Tetragonal LuAgO from first principles

This crystal was modelled from LaAuO (P4/nmm; itself a constructed crystal) by replacing Au by Ag, then replacing La by Lu.

We optimised the atoms and lattice with plane-wave r2SCAN in our DFT code, keeping the symmetry. For comparison we relaxed it with the hybrid HSE06 (our DFT code), PBEsol (our DFT code) and the machine-learned potential SevenNet-l3i5.

Computing times, on virtual CPUs of a shared AMD EPYC server
Method | k-points | One run
r2SCAN (our DFT code) | 9×9×5 | 45 s on 1 CPU
r2SCAN (VASP) | 9×9×5 | not given
PBEsol (our DFT code) | 9×9×5 | 29 s on 1 CPU
MS2 (VASP) | 9×9×5 | not given
HISS (our DFT code) | 9×9×5 | 48 s on 6 CPUs
HSE06 (our DFT code) | 9×9×5 | 42 s on 6 CPUs
SevenNet-l3i5 | n/a | under 1 s on 1 CPU
One run is the wall time to compute the 6-atom cell from scratch, at fixed geometry with those k-points, plus any analysis of its bands, orbitals and charges, which differs between methods.

HSE06 tends to make a metal's bands too wide and its moments too large, so a GGA is often nearer to measurement. The density of states is a broadened average over interpolated bands, and can be 20% or more from the value at the Fermi level itself.

The crystal is tetragonal (P4/nmm). Its primitive cell in fractional coordinates:
a, b, c = 3.779, 3.779, 7.294 Å; α, β, γ = 90°, 90°, 90°
O 0 0 0
O 0.5 0.5 0
Lu 0.5 0 0.1472
Lu 0 0.5 0.8528
Ag 0.5 0 0.5617
Ag 0 0.5 0.4383

Formation energy (eV/atom): r2SCAN gives −2.161, HSE06 gives −2.073, PBEsol gives −2.022, SevenNet-l3i5 gives −2.060
Volume per atom (Å³): r2SCAN gives 17.36, HSE06 gives 17.84, PBEsol gives 16.94, SevenNet-l3i5 gives 17.86
Bulk modulus (GPa): HSE06 gives 74, PBEsol gives 82, SevenNet-l3i5 gives 84
Density of states at E_F (states/eV per atom): r2SCAN gives 0.15, HSE06 gives 0.15, PBEsol gives 0.16
Shear modulus (GPa): HSE06 gives 29, PBEsol gives 30, SevenNet-l3i5 gives 17
Debye temperature from elasticity (K): HSE06 gives 225, PBEsol gives 230, SevenNet-l3i5 gives 174
Highest phonon at Γ (cm⁻¹): r2SCAN gives 574, HSE06 gives 564, PBEsol gives 568, SevenNet-l3i5 gives 486

It has no band gap in r2SCAN. It has none in HISS or HSE06 either. r2SCAN-L in the program VASP has no result, as it failed a test of convergence.

At 0 K, r2SCAN finds no imaginary vibration at the zone centre, though SevenNet-l3i5 finds a vibration that is very soft or unstable.